Relaxed crystal structures

GeTe (P3m1), relaxed in rev-vdW-DF2:
{"group": "P3m1", "cell": {"a": 4.16, "c": 15.166}, "sites": [["Te", "1a", 0, 0, 0], ["Ge", "1b", "1/3", "2/3", 0.0982], ["Te", "1c", "2/3", "1/3", 0.2418], ["Ge", "1a", 0, 0, 0.3397], ["Te", "1b", "1/3", "2/3", 0.4838], ["Ge", "1c", "2/3", "1/3", 0.5816], ["Te", "1a", 0, 0, 0.7258], ["Ge", "1b", "1/3", "2/3", 0.8273]]}

SnTe (Cmcm), relaxed in rev-vdW-DF2:
{"group": "Cmcm", "cell": {"a": 4.481, "b": 25.37, "c": 4.56}, "sites": [["Sn", "4c", 0, 0.0663, 0.25], ["Te", "4c", 0, 0.1847, 0.25], ["Sn", "4c", 0, 0.3185, 0.25], ["Te", "4c", 0, 0.4364, 0.25]]}

PdTe (R-3m), relaxed in rev-vdW-DF2:
{"group": "R-3m", "cell": {"a": 4.039, "c": 20.236}, "sites": [["Pd", "6c", 0, 0, 0.3729], ["Te", "6c", 0, 0, 0.2341]]}

SnTe (P41212), relaxed in rev-vdW-DF2:
{"group": "P4_12_12", "cell": {"a": 4.555, "c": 24.719}, "sites": [["Sn", "8b", 0.3062, 0.7925, 0.0623], ["Te", "8b", 0.7702, 0.2707, 0.0571]]}

AgTe (Pmmn), relaxed in rev-vdW-DF2:
{"group": "Pmmn", "origin": 1, "cell": {"a": 3.14, "b": 4.498, "c": 7.209}, "sites": [["Ag", "2b", 0, 0.5, 0.4295], ["Te", "2a", 0, 0, 0.1963]]}
